Relaxed point defects in Sr4Li4AsSb3 (Pmn21)

Each is one defect in a periodic cell, named by the atoms that it adds and removes. Nearby atoms may have rearranged, and its site needn't be the most stable one. Unless it was free, the lattice is the bulk crystal's, which may come from another functional.

One Sb vacancy (As4Li16Sb11Sr16, charge +2, atomic moments summing to 0.2 μB), loosely relaxed in r2SCAN+rVV10:
47
Lattice="0 -8.3392 -7.9272 0 8.3392 -7.9272 9.4812 0 -7.9272" pbc="T T T"
As 9.478 1.296 -21.638
Sr 7.061 -0.337 -19.792
Li 9.474 1.443 -18.673
Sb 7.122 2.887 -18.05
As 4.698 -1.301 -17.645
Sb 9.48 -1.28 -17.629
Li 7.036 -2.678 -17.119
Sr 7.119 0.326 -15.884
Sr 2.375 0.35 -15.844
Sr 4.705 3.786 -15.823
Sr 9.48 3.642 -15.726
Li 4.746 -1.475 -14.743
Sb 2.325 -2.82 -14.167
Li 0.003 -1.311 -14.207
Sb 7.155 5.518 -14.163
Sb 7.113 -2.857 -14.087
Sb 4.737 1.307 -13.668
As 9.479 1.225 -13.621
Li 7.183 -5.681 -13.176
Li 2.306 2.662 -13.168
Li 7.206 2.674 -13.162
Sr 9.479 -3.866 -11.928
Sr 2.412 -0.334 -11.873
Sr 7.028 -0.327 -11.93
Sr 0 -3.751 -11.844
Sr 4.736 -3.769 -11.846
Sr 4.743 4.568 -11.838
Li 9.478 1.608 -10.972
Li 4.736 -6.936 -10.558
Li 4.728 1.399 -10.549
Sb 2.352 -5.516 -10.152
Sb 7.124 2.816 -10.151
Sb 2.35 2.895 -10.131
As 4.78 -1.262 -9.716
Li 2.444 -2.667 -9.198
Li 6.905 -2.742 -9.159
Li 2.563 5.597 -9.156
Sr 2.353 0.335 -7.952
Sr 0 -4.579 -7.89
Sr 7.094 0.349 -7.925
Sr 4.768 3.792 -7.902
Li 4.737 -1.47 -6.815
Li 0.002 -1.391 -6.615
Sb 2.368 -2.858 -6.165
Sb 4.739 1.308 -5.735
Li 2.283 2.675 -5.23
Sr 2.446 -0.34 -4.003

One interstitial As atom (As5Li16Sb12Sr16, charge +1), loosely relaxed in r2SCAN+rVV10:
49
Lattice="0 -8.3392 -7.9272 0 8.3392 -7.9272 9.4812 0 -7.9272" pbc="T T T"
Sr 7.094 -0.261 -19.818
Sr 9.472 -3.41 -19.741
Sb 7.082 2.875 -18.081
As 4.737 -1.275 -17.661
Li 7.049 -2.636 -17.115
Sr 7.002 0.318 -15.981
Sr 2.46 0.285 -15.819
Sr 4.776 3.85 -15.829
Li 4.789 -1.452 -14.607
Li 0.013 -1.313 -14.574
Sb 2.385 -2.796 -14.074
Sb 7.12 -2.849 -14.096
Sb 7.11 5.539 -14.086
As 0.009 1.305 -13.711
Sb 4.814 1.337 -13.648
Li 7.185 -5.643 -13.193
Li 2.337 2.697 -13.194
Li 7.205 2.809 -13.23
Sr 2.407 -0.264 -11.909
Sr 7.235 -0.319 -11.896
Sr 4.762 -3.723 -11.828
Sr 4.747 4.617 -11.818
Li 0.007 1.499 -10.677
Li 4.695 -6.959 -10.633
Li 4.797 1.394 -10.62
Sb 2.419 2.883 -10.158
Sb 2.33 -5.487 -10.128
Sb 7.134 2.874 -10.067
Li 9.467 1.257 -9.853
As 4.77 -1.288 -9.73
Sb 0.017 -1.17 -9.643
Li 7.018 -2.671 -9.241
Li 2.436 -2.644 -9.211
Li 2.478 5.666 -9.245
Sr 2.517 0.318 -8.058
Sr 7.035 0.288 -7.901
Sr 0.02 3.841 -7.917
Sr 4.718 3.859 -7.888
Sr 0.007 -4.552 -7.815
Li 0.026 -1.499 -6.781
Li 4.719 -1.463 -6.695
As 0.04 1.042 -6.358
Sb 2.388 -2.871 -6.178
Sb 4.7 1.329 -5.722
Li 2.313 2.809 -5.333
As 0.035 2.013 -4.189
Sr 0.014 -3.84 -3.955
Sr 2.264 -0.334 -3.998
Sb 0.011 -1.416 -1.702

One interstitial As atom (As5Li16Sb12Sr16, charge +3), loosely relaxed in r2SCAN+rVV10:
49
Lattice="0 -8.3392 -7.9272 0 8.3392 -7.9272 9.4812 0 -7.9272" pbc="T T T"
As 9.469 1.421 -21.477
Sr 6.664 -0.323 -19.713
Li 9.465 1.448 -18.706
Li 4.652 1.436 -18.305
Sb 7.085 2.842 -18.059
Sb 9.463 -1.238 -17.76
As 4.686 -1.311 -17.575
Li 6.988 -2.668 -17.16
Sr 2.356 0.324 -15.858
Sr 4.698 3.858 -15.863
Sr 9.479 -4.51 -15.84
Sr 7.125 0.35 -15.833
Li 4.76 -1.436 -14.722
Li 9.479 -1.31 -14.21
Sb 2.39 -2.835 -14.133
Sb 7.145 -2.837 -14.116
Sb 7.123 5.458 -14.094
Sb 4.769 1.37 -13.698
Li 7.22 2.667 -13.182
Li 7.111 -5.621 -13.113
Li 2.381 2.725 -13.149
As 0.027 -0.86 -12.698
Sr 0.021 -3.908 -11.893
Sr 7.088 -0.311 -11.88
Sr 4.744 -3.793 -11.822
Sr 2.824 -0.277 -11.773
Sr 4.733 4.519 -11.809
Li 9.478 1.444 -10.703
Li 4.832 1.411 -10.303
Sb 2.349 -5.465 -10.115
Sb 2.397 2.82 -10.127
Sb 7.134 2.862 -10.098
As 4.796 -1.328 -9.63
Li 2.472 -2.661 -9.243
Li 7.068 -2.691 -9.231
Li 2.417 5.651 -9.239
Sr 2.349 0.327 -7.897
Sr 7.144 0.322 -7.907
Sr 0.009 3.595 -7.893
Sr 4.774 3.838 -7.903
Li 0.01 6.529 -7.126
Li 4.731 -1.437 -6.804
Sb 2.335 -2.83 -6.189
Sb 4.711 1.341 -5.756
As 0.005 1.304 -5.719
Li 2.297 2.657 -5.249
Sr 2.393 -0.315 -3.952
Sr 0.004 -3.807 -3.882
Sb 0 -1.279 -1.819

One interstitial As atom (As5Li16Sb12Sr16, charge -1), loosely relaxed in r2SCAN+rVV10:
49
Lattice="0 -8.3392 -7.9272 0 8.3392 -7.9272 9.4812 0 -7.9272" pbc="T T T"
As 9.409 1.317 -21.705
Sr 7.144 -0.298 -19.932
Li 9.455 1.474 -18.537
Sb 7.112 2.798 -18.08
As 4.746 -1.282 -17.836
Li 7.069 -2.677 -17.269
Sr 6.995 0.23 -15.956
Sr 2.508 0.212 -15.942
Sr 9.438 -4.628 -15.794
Sr 4.74 3.7 -15.787
Li 9.425 6.99 -14.682
Sb 7.125 -2.834 -14.159
Sb 2.365 -2.84 -14.142
Sb 7.181 5.444 -14.049
Li 4.761 -1.4 -13.771
Sb 4.746 1.344 -13.738
Li 7.144 -5.653 -13.285
Li 7.216 2.712 -13.254
Li 2.291 2.717 -13.242
Sr 2.061 -0.225 -12.116
Sr 7.454 -0.225 -12.116
Sr 0.061 -3.869 -11.889
Sr 9.427 -3.849 -11.887
Sr 4.746 4.64 -11.879
Sr 4.738 -3.702 -11.688
As 4.765 -0.66 -11.014
Li 4.741 1.711 -10.912
Li 4.738 -6.976 -10.683
Sb 2.36 2.92 -10.184
Sb 7.129 2.919 -10.174
Sb 2.369 -5.555 -10.136
Sb 0.02 -1.306 -9.748
Sb 9.469 -1.318 -9.726
Li 2.417 5.657 -9.356
Li 7.118 -2.857 -9.116
Li 2.335 -2.848 -9.111
As 4.731 -1.936 -9.002
Sr 2.595 0.24 -8.2
Sr 6.886 0.236 -8.198
Sr 0.05 3.719 -7.893
Sr 4.744 3.961 -7.935
Li 0.075 -1.347 -6.779
Li 4.746 -1.491 -6.491
Sb 2.305 -2.888 -6.113
As 0.082 1.32 -5.88
Sb 4.745 1.327 -5.834
Li 2.35 2.688 -5.382
Sr 2.336 -0.287 -4.079
Li 0.016 1.462 -2.594

One interstitial As atom (As5Li16Sb12Sr16, charge -3), loosely relaxed in r2SCAN+rVV10:
49
Lattice="0 -8.3392 -7.9272 0 8.3392 -7.9272 9.4812 0 -7.9272" pbc="T T T"
As 9.361 1.705 -21.556
Sr 7.215 -0.327 -19.874
Li 9.393 1.61 -18.776
Sb 6.984 2.941 -18.132
As 4.754 -1.267 -17.653
Sb 9.454 -1.146 -17.537
Li 7.037 -2.585 -17.172
Sr 6.948 0.332 -15.852
Sr 9.303 3.295 -15.853
Sr 9.471 -4.405 -15.811
Sr 4.757 3.884 -15.849
Sr 2.222 0.56 -15.67
Li 4.482 -1.556 -14.79
Li 9.433 -1.318 -14.536
Sb 7.009 -2.745 -14.118
Sb 7.206 5.471 -14.12
As 2.249 -1.535 -13.559
As 9.421 1.104 -13.583
Sb 4.786 1.486 -13.615
Li 2.288 2.796 -13.177
Li 7.062 -5.53 -13.112
Li 7.3 2.725 -13.09
Sr 0.276 -3.512 -11.989
Sr 4.458 -3.522 -11.988
Sr 9.463 -3.782 -11.902
Sr 7.09 -0.312 -11.887
Sr 4.767 4.589 -11.861
Sr 2.507 0.095 -11.422
Li 4.722 -6.894 -10.655
Li 4.91 1.509 -10.552
Sb 7.257 2.918 -10.19
Sb 2.401 3.014 -10.192
Sb 2.372 -5.389 -10.125
As 4.827 -1.162 -9.618
Li 7.075 -2.627 -9.199
Li 2.472 -2.507 -9.141
Li 2.455 5.613 -9.134
Sr 4.953 3.618 -7.984
Sr 7.313 0.376 -7.858
Sr 2.36 0.512 -7.8
Li 0.259 6.33 -7.028
Li 4.818 -1.41 -6.827
Sb 2.347 4.31 -6.655
Sb 2.385 -2.778 -6.193
Sb 4.823 1.188 -5.677
Li 2.239 2.339 -5.025
Sr 2.456 -0.473 -3.882
Li 0.057 1.535 -2.935
Sb 0.047 -1.257 -1.78

One interstitial As atom (As5Li16Sb12Sr16, charge +2, atomic moments summing to 0.5 μB), loosely relaxed in r2SCAN+rVV10:
49
Lattice="0 -8.3392 -7.9272 0 8.3392 -7.9272 9.4812 0 -7.9272" pbc="T T T"
As 9.46 1.543 -21.536
Sr 6.671 -0.379 -19.734
Li 9.476 1.465 -18.724
Li 4.657 1.427 -18.348
Sb 7.089 2.83 -18.074
Sb 9.473 -1.214 -17.73
As 4.681 -1.315 -17.59
Li 6.986 -2.661 -17.153
Sr 9.479 -4.509 -15.832
Sr 2.349 0.326 -15.835
Sr 7.122 0.356 -15.839
Sr 4.704 3.819 -15.85
Li 9.478 6.536 -14.928
Li 4.753 -1.456 -14.746
Sb 2.408 -2.892 -14.131
Sb 7.144 -2.83 -14.119
Sb 7.082 5.415 -14.11
Sb 4.769 1.342 -13.7
As 9.479 1.289 -13.65
Li 7.212 2.658 -13.166
Li 7.113 -5.621 -13.117
Li 2.365 2.709 -13.142
As 0.04 -0.68 -12.63
Sr 0.004 -3.832 -11.915
Sr 7.095 -0.322 -11.879
Sr 4.754 -3.808 -11.833
Sr 2.846 -0.352 -11.78
Sr 4.725 4.501 -11.828
Li 9.479 1.467 -10.74
Li 4.832 1.413 -10.351
Sb 2.342 -5.46 -10.116
Sb 2.397 2.816 -10.139
Sb 7.14 2.872 -10.104
As 4.813 -1.328 -9.637
Li 2.477 -2.657 -9.22
Li 7.065 -2.703 -9.19
Li 2.42 5.641 -9.199
Sr 2.353 0.344 -7.898
Sr 7.147 0.33 -7.899
Sr 0.006 3.591 -7.892
Sr 4.773 3.818 -7.906
Li 4.737 -1.463 -6.82
Li 0.001 -1.306 -6.319
Sb 2.336 -2.823 -6.196
Sb 4.712 1.33 -5.756
Li 2.287 2.657 -5.232
Sr 0.004 -3.798 -3.895
Sr 2.392 -0.327 -3.948
Sb 0.001 -1.283 -1.779

One interstitial As atom (As5Li16Sb12Sr16, charge -2, atomic moments summing to 0.3 μB), loosely relaxed in r2SCAN+rVV10:
49
Lattice="0 -8.3392 -7.9272 0 8.3392 -7.9272 9.4812 0 -7.9272" pbc="T T T"
As 9.39 1.681 -21.552
Sr 7.21 -0.319 -19.879
Li 9.398 1.608 -18.792
Sb 6.984 2.931 -18.129
As 4.741 -1.268 -17.631
Sb 9.468 -1.139 -17.536
Li 7.037 -2.594 -17.174
Sr 9.26 3.322 -15.879
Sr 4.756 3.883 -15.854
Sr 9.471 -4.415 -15.805
Sr 6.944 0.312 -15.843
Sr 2.239 0.535 -15.692
Li 4.481 -1.576 -14.777
Li 9.442 -1.316 -14.536
Sb 7.01 -2.769 -14.11
Sb 7.201 5.473 -14.122
As 9.426 1.116 -13.593
Sb 4.794 1.495 -13.614
As 2.226 -1.593 -13.528
Li 2.299 2.819 -13.174
Li 7.081 -5.536 -13.107
Li 7.304 2.723 -13.087
Sr 0.252 -3.529 -11.97
Sr 4.482 -3.543 -11.979
Sr 9.453 -3.769 -11.907
Sr 7.092 -0.318 -11.892
Sr 4.791 4.608 -11.869
Sr 2.513 0.108 -11.438
Li 4.718 -6.893 -10.657
Li 4.914 1.52 -10.566
Sb 7.261 2.934 -10.184
Sb 2.399 3.006 -10.196
Sb 2.369 -5.399 -10.119
As 4.821 -1.164 -9.627
Li 7.062 -2.619 -9.202
Li 2.474 -2.508 -9.15
Li 2.454 5.6 -9.146
Sr 4.982 3.605 -7.99
Sr 7.308 0.39 -7.854
Sr 2.367 0.496 -7.8
Li 0.222 6.381 -7.008
Li 4.82 -1.406 -6.839
Sb 2.35 4.362 -6.642
Sb 2.392 -2.774 -6.197
Sb 4.814 1.195 -5.675
Li 2.232 2.352 -5.023
Sr 2.449 -0.46 -3.878
Li 0.048 1.534 -2.936
Sb 0.046 -1.261 -1.777

One interstitial Sb atom (As4Li16Sb13Sr16, charge +1), loosely relaxed in r2SCAN+rVV10:
49
Lattice="0 -8.3392 -7.9272 0 8.3392 -7.9272 9.4812 0 -7.9272" pbc="T T T"
Sb 9.433 1.487 -21.637
Sr 9.457 -3.708 -19.909
Sr 6.72 -0.339 -19.862
Sb 7.097 2.913 -18.15
As 4.673 -1.221 -17.682
Sb 9.439 -1.178 -17.525
Li 6.935 -2.551 -17.171
Sr 9.476 -4.366 -15.964
Sr 2.409 0.379 -15.961
Sr 7.102 0.482 -15.902
Sr 9.48 3.788 -15.871
Sr 4.711 3.911 -15.926
Li 4.756 -1.392 -14.826
Li 9.445 6.839 -14.76
Li 9.467 -1.2 -14.345
Sb 2.414 -2.818 -14.215
Sb 7.112 -2.739 -14.158
Sb 7.036 5.495 -14.213
Sb 4.799 1.436 -13.769
As 9.465 1.403 -13.707
Li 7.034 -5.524 -13.177
Li 2.408 2.814 -13.222
Li 7.202 2.774 -13.244
As 0.115 -0.715 -12.256
Sr 4.717 -3.707 -11.895
Sr 9.477 -3.72 -11.895
Sr 2.9 -0.302 -11.91
Sr 7.115 -0.224 -11.947
Sr 4.728 4.628 -11.91
Li 9.472 1.574 -10.789
Li 0.014 1.502 -10.725
Li 4.673 -6.827 -10.585
Li 4.81 1.548 -10.519
Sb 2.339 -5.366 -10.182
Sb 2.389 2.911 -10.21
Sb 7.118 2.968 -10.168
Sb 9.472 -1.214 -9.761
As 4.805 -1.25 -9.71
Li 2.475 -2.552 -9.251
Li 7.05 -2.633 -9.26
Li 2.421 5.716 -9.272
Sr 7.04 0.371 -8.037
Sr 2.351 0.461 -7.958
Sr 4.738 3.89 -7.965
Li 4.709 -1.405 -6.873
Sb 2.328 -2.732 -6.241
Sb 4.677 1.408 -5.814
Li 2.263 2.765 -5.294
Sr 2.363 -0.244 -4.017

One interstitial Sb atom (As4Li16Sb13Sr16, charge +3), loosely relaxed in r2SCAN+rVV10:
49
Lattice="0 -8.3392 -7.9272 0 8.3392 -7.9272 9.4812 0 -7.9272" pbc="T T T"
Sb 9.471 1.298 -21.629
Sr 7.047 -0.354 -19.71
Li 4.764 1.398 -18.457
Sb 7.12 2.866 -18.014
As 4.779 -1.329 -17.575
Li 7.011 -2.627 -17.058
As 9.409 -7.145 -16.522
Sr 2.739 0.236 -15.82
Sr 7.131 0.345 -15.798
Sr 4.731 3.852 -15.762
Sr 9.477 3.741 -15.698
Li 4.821 -1.506 -14.531
Sb 2.384 -2.858 -14.053
Sb 7.12 -2.84 -14.009
Sb 7.087 5.489 -14.021
Sb 4.793 1.34 -13.557
Li 7.234 2.677 -13.177
Li 7.075 -5.613 -13.129
Li 2.413 2.735 -13.148
Sr 7.074 -0.34 -11.861
Sr 9.476 -3.852 -11.831
Sr 4.756 -3.76 -11.797
Sr 0.01 -3.693 -11.838
Sr 2.445 -0.374 -11.828
Sr 4.725 4.557 -11.751
Li 4.717 1.351 -10.512
Li 0.001 1.432 -10.392
Sb 2.345 -5.491 -10.097
Sb 7.158 2.766 -10.083
Sb 2.359 2.867 -10.086
As 4.708 -1.34 -9.694
Sb 0.005 -1.285 -9.641
Sb 9.473 -1.305 -9.585
Li 6.982 -2.732 -9.182
Li 2.462 -2.645 -9.188
Li 2.493 5.621 -9.113
Sr 6.689 0.13 -7.854
Sr 2.343 0.329 -7.86
Sr 0.019 -4.231 -7.843
Sr 4.753 3.811 -7.825
Li 0.014 6.914 -6.615
Li 4.645 -1.499 -6.445
Li -0.001 -1.293 -6.441
Sb 2.358 -2.83 -6.055
As 0.001 1.289 -5.749
Sb 4.685 1.341 -5.602
Li 2.255 2.692 -5.233
Sr 2.408 -0.336 -3.902
Li 0.027 1.622 -3.249

One interstitial Sb atom (As4Li16Sb13Sr16, charge -1), loosely relaxed in r2SCAN+rVV10:
49
Lattice="0 -8.3392 -7.9272 0 8.3392 -7.9272 9.4812 0 -7.9272" pbc="T T T"
Sr 7.078 -0.364 -19.828
Sb 7.077 2.869 -18.047
As 4.723 -1.259 -17.651
Li 6.942 -2.601 -17.139
Sr 7.054 0.33 -15.845
Sr 9.48 3.46 -15.794
Sr 4.682 3.758 -15.826
Sr 2.161 0.384 -15.739
Li 9.455 6.318 -15.173
Li 4.645 -1.468 -14.805
Li 9.478 -1.285 -14.454
Sb 2.424 -3.06 -14.181
Sb 7.052 5.293 -14.168
Sb 7.045 -2.765 -14.083
Sb 9.334 -6.257 -13.755
Sb 4.697 1.293 -13.651
As 9.466 1.252 -13.618
As 0.207 -0.43 -13.484
Li 6.94 -5.44 -13.059
Li 7.2 2.659 -13.13
Li 2.406 2.842 -13.119
Sr 0.004 -3.547 -11.937
Sr 7.066 -0.307 -11.888
Sr 4.69 -3.707 -11.82
Sr 9.478 -3.687 -11.819
Sr 2.574 -0.39 -11.766
Sr 4.765 4.611 -11.834
Li 0.016 1.463 -10.82
Li 9.476 1.58 -10.839
Li 4.722 -6.936 -10.555
Li 4.796 1.423 -10.507
Sb 2.353 -5.428 -10.155
Sb 7.132 2.92 -10.154
Sb 2.402 2.852 -10.133
As 4.8 -1.276 -9.675
Sb 0.007 -1.195 -9.566
Li 7.038 -2.681 -9.162
Li 2.531 -2.596 -9.161
Li 2.451 5.67 -9.17
Sr 0.005 -4.188 -8.088
Sr 2.395 0.34 -7.878
Sr 4.797 3.74 -7.892
Sr 7.321 0.375 -7.827
Li 4.823 -1.464 -6.858
Sb 2.416 -2.745 -6.155
Sb 4.769 1.265 -5.728
Li 2.281 2.645 -5.195
Sr 2.425 -0.316 -3.935
Sb 0.001 -1.227 -1.871

One interstitial Sb atom (As4Li16Sb13Sr16, charge -3), loosely relaxed in r2SCAN+rVV10:
49
Lattice="0 -8.3392 -7.9272 0 8.3392 -7.9272 9.4812 0 -7.9272" pbc="T T T"
Sr 9.478 -3.685 -19.836
Sr 6.846 -0.664 -19.667
Li 4.725 1.363 -18.41
Sb 7.124 2.779 -18.048
As 4.636 -1.328 -17.565
Li 6.874 -2.664 -17.065
Sr 9.471 -4.12 -16.111
Sr 7.091 0.281 -15.793
Sr 4.72 3.752 -15.82
Sr 2.103 0.478 -15.689
Li 4.609 -1.479 -14.777
Li 9.469 -1.33 -14.397
As 9.463 -5.944 -14.075
Sb 2.444 -3.076 -14.117
Sb 7.021 -2.739 -14.075
Sb 7.071 5.243 -14.116
As 9.468 1.23 -13.592
Sb 4.696 1.314 -13.623
Sb 0.009 -0.078 -13.194
Li 7.174 2.619 -13.112
Li 2.288 2.689 -13.126
Li 7.194 -5.768 -13.027
Sr 4.796 -3.838 -11.838
Sr 7.082 -0.342 -11.839
Sr 4.678 4.489 -11.823
Sr 2.671 -0.562 -11.747
Li 0.01 1.301 -10.763
Li 9.475 1.523 -10.783
Li 4.788 1.368 -10.444
Sb 2.387 -5.46 -10.156
Sb 7.091 2.874 -10.152
Sb 2.382 2.773 -10.096
As 4.839 -1.371 -9.635
Sb 0.016 -1.232 -9.555
Li 2.564 -2.656 -9.154
Li 7.078 -2.688 -9.102
Li 2.44 5.652 -9.094
Sr 2.364 0.273 -7.855
Sr 0.01 3.488 -7.86
Sr 7.39 0.47 -7.762
Sr 4.779 3.69 -7.847
Li 0.023 6.386 -7.004
Li 4.851 -1.483 -6.839
Sb 2.434 -2.756 -6.137
Sb 4.797 1.212 -5.687
Li 2.316 2.611 -5.201
Sr 0.007 -3.774 -3.985
Sr 2.402 -0.351 -3.903
Sb 0.003 -1.302 -1.786

One interstitial Sb atom (As4Li16Sb13Sr16, charge +2, atomic moments summing to 0.5 μB), loosely relaxed in r2SCAN+rVV10:
49
Lattice="0 -8.3392 -7.9272 0 8.3392 -7.9272 9.4812 0 -7.9272" pbc="T T T"
Sr 7.032 -0.366 -19.714
Sb 7.13 2.859 -18.016
As 4.779 -1.315 -17.602
Li 7.016 -2.649 -17.078
As 9.403 -7.377 -16.257
Sr 2.768 0.294 -15.876
Sr 7.136 0.345 -15.796
Sr 4.731 3.857 -15.776
Sr 9.479 3.74 -15.7
Li 4.818 -1.501 -14.556
Sb 2.382 -2.842 -14.073
Sb 7.088 5.508 -14.055
Sb 7.133 -2.846 -14.017
Sb 0.018 1.267 -13.562
Sb 4.801 1.337 -13.582
Li 7.072 -5.625 -13.133
Li 2.437 2.724 -13.122
Li 7.221 2.699 -13.129
Sr 7.099 -0.315 -11.865
Sr 0.003 -3.7 -11.843
Sr 4.756 -3.749 -11.811
Sr 2.462 -0.387 -11.819
Sr 4.727 4.584 -11.768
Li 4.758 -6.906 -10.572
Li 4.719 1.408 -10.582
Li 0.002 1.411 -10.397
Sb 2.404 -5.427 -10.13
Sb 2.356 2.859 -10.082
Sb 7.089 2.868 -10.127
As 4.698 -1.329 -9.728
Sb 0.004 -1.294 -9.627
Li 2.461 -2.654 -9.193
Li 6.99 -2.725 -9.184
Li 2.491 5.634 -9.123
Sr 0.019 -4.368 -7.906
Sr 6.63 0.2 -7.922
Sr 2.339 0.33 -7.868
Sr 4.754 3.823 -7.841
Li 0.003 6.925 -6.639
Li 4.648 -1.497 -6.462
Li 0.002 -1.334 -6.496
Sb 2.346 -2.84 -6.07
As 0.003 1.291 -5.684
Sb 4.677 1.337 -5.625
Li 2.265 2.704 -5.193
Sr 0 -3.846 -3.909
Sr 2.377 -0.313 -3.906
Li 0.017 1.649 -3.027
Sb 0.002 -1.365 -1.661

One interstitial Sr atom (As4Li16Sb12Sr17, charge +2), loosely relaxed in r2SCAN+rVV10:
49
Lattice="0 -8.3392 -7.9272 0 8.3392 -7.9272 9.4812 0 -7.9272" pbc="T T T"
As 9.425 1.279 -21.72
Sr 7.059 -0.388 -19.848
Li 9.371 1.432 -18.333
Li 4.727 1.131 -18.15
Sb 7.092 2.749 -18.015
As 4.73 -1.416 -17.77
Sb 9.418 -1.406 -17.627
Li 6.986 -2.75 -17.236
Sr 9.473 -4.542 -15.801
Sr 2.316 0.273 -15.808
Sr 7.166 0.284 -15.842
Sr 9.47 3.785 -15.835
Sr 4.729 3.854 -15.845
Li 4.747 -1.674 -15.343
Li 9.442 6.885 -14.579
Sb 2.392 -2.904 -14.08
Sb 7.084 -2.895 -14.077
Sb 7.123 5.441 -14.091
Sb 4.738 1.307 -13.682
Li 7.245 -5.782 -13.301
Li 2.283 2.71 -13.269
Li 7.187 2.721 -13.302
Sr 4.758 -1.506 -12.468
Sr 4.707 -4.517 -11.873
Sr 0.012 -3.956 -11.868
Sr 9.463 -3.917 -11.868
Sr 1.892 -0.132 -11.948
Sr 7.597 -0.082 -11.945
Sr 4.733 4.491 -11.872
Li 4.725 1.282 -10.583
Sb 2.345 2.78 -10.153
Sb 2.36 -5.602 -10.061
Sb 7.12 2.775 -10.137
As 4.72 -1.363 -9.568
Li 2.442 -2.745 -9.366
Li 6.999 -2.737 -9.386
Li 2.473 5.59 -9.309
Sr 2.361 0.213 -7.991
Sr 7.087 0.208 -7.965
Sr 4.732 3.643 -7.972
Li 4.724 -1.522 -6.75
Li 0.031 -1.423 -6.644
Sb 2.338 -2.892 -6.156
As 0.041 1.287 -5.908
Sb 4.727 1.168 -5.803
Li 2.225 2.553 -5.443
Sr 2.388 -0.363 -3.989
Li 0.067 1.408 -2.278
Sb 0.04 -1.405 -1.754

One interstitial Sr atom (As4Li16Sb12Sr17, charge +1, atomic moments summing to 0.3 μB), loosely relaxed in r2SCAN+rVV10:
49
Lattice="0 -8.3392 -7.9272 0 8.3392 -7.9272 9.4812 0 -7.9272" pbc="T T T"
As 9.42 1.282 -21.724
Sr 7.062 -0.387 -19.84
Li 9.39 1.423 -18.313
Li 4.724 1.132 -18.128
Sb 7.098 2.733 -17.998
As 4.731 -1.423 -17.77
Sb 9.428 -1.41 -17.631
Li 6.993 -2.757 -17.24
Sr 9.471 -4.54 -15.804
Sr 2.322 0.243 -15.771
Sr 7.169 0.26 -15.823
Sr 4.732 3.847 -15.838
Li 4.728 -1.669 -15.332
Li 9.439 6.897 -14.554
Sb 2.384 -2.904 -14.081
Sb 7.087 -2.909 -14.121
Sb 7.125 5.453 -14.086
Sb 4.753 1.339 -13.695
Li 7.234 -5.784 -13.313
Li 2.277 2.717 -13.273
Li 7.215 2.73 -13.325
Sr 4.766 -1.507 -12.473
Sr 1.934 -0.138 -11.968
Sr 7.557 -0.102 -11.956
Sr 4.722 -4.474 -11.874
Sr 0.027 -3.96 -11.873
Sr 9.431 -3.907 -11.868
Sr 4.739 4.474 -11.875
Li 4.732 1.275 -10.575
Sb 2.345 2.786 -10.155
Sb 2.363 -5.616 -10.055
Sb 7.122 2.773 -10.13
As 4.703 -1.344 -9.556
Li 2.452 -2.742 -9.391
Li 6.981 -2.727 -9.441
Li 2.467 5.589 -9.318
Sr 2.352 0.228 -7.984
Sr 7.083 0.206 -7.964
Sr 4.727 3.655 -7.958
Sr -0.001 3.808 -7.898
Li 4.716 -1.519 -6.752
Li 0.026 -1.436 -6.638
Sb 2.335 -2.897 -6.151
As 0.045 1.282 -5.906
Sb 4.728 1.176 -5.799
Li 2.221 2.547 -5.434
Sr 2.375 -0.36 -3.989
Li 0.063 1.39 -2.282
Sb 0.031 -1.403 -1.762

As in place of one Li atom (As5Li15Sb12Sr16, charge -2), loosely relaxed in r2SCAN+rVV10:
48
Lattice="0 -8.3392 -7.9272 0 8.3392 -7.9272 9.4812 0 -7.9272" pbc="T T T"
Li 9.478 -1.36 -22.403
As 9.464 1.281 -21.658
Sr 7.063 -0.363 -19.819
Li 9.477 1.497 -18.836
Li 4.751 1.317 -18.457
Sb 7.142 2.816 -18.075
As 4.733 -1.34 -17.663
Li 6.97 -2.71 -17.156
Sr 9.473 3.873 -15.887
Sr 7.429 0.201 -15.76
Sr 2.35 0.347 -15.832
Sr 4.808 3.669 -15.827
Li 4.771 -1.505 -14.805
Sb 6.946 -3.072 -14.124
Sb 2.38 -2.832 -14.118
Sb 7.082 5.485 -14.115
Sb 4.793 1.203 -13.683
As 9.392 1.839 -13.577
Li 7.186 -5.718 -13.179
Li 2.294 2.61 -13.18
Li 7.063 2.761 -13.135
Sr 7.185 -0.389 -11.967
Sr -0.001 -3.862 -11.925
Sr 2.427 -0.371 -11.916
Sr 4.766 -3.798 -11.84
Sr 4.701 4.548 -11.843
Li 9.474 1.501 -10.701
Li 4.755 1.318 -10.583
Sb 2.341 2.818 -10.155
Sb 2.4 -5.509 -10.129
Sb 7.082 2.854 -10.112
Sb 0.004 -1.359 -9.904
As 4.75 -1.314 -9.757
Li 2.511 -2.722 -9.232
Li 6.983 -2.666 -9.225
Li 2.47 5.674 -9.202
Sr 7.119 0.355 -7.953
Sr 0.001 -4.435 -7.86
Sr 2.162 0.202 -7.886
Sr 4.67 3.711 -7.913
Li 4.711 -1.519 -6.888
Sb 2.524 -3.079 -6.211
As 0.151 -0.624 -5.854
Sb 4.687 1.212 -5.764
Li 2.351 2.703 -5.254
Sr 0.001 -3.618 -4.066
Sr 2.409 -0.403 -3.971
Sb 0 -1.288 -1.675
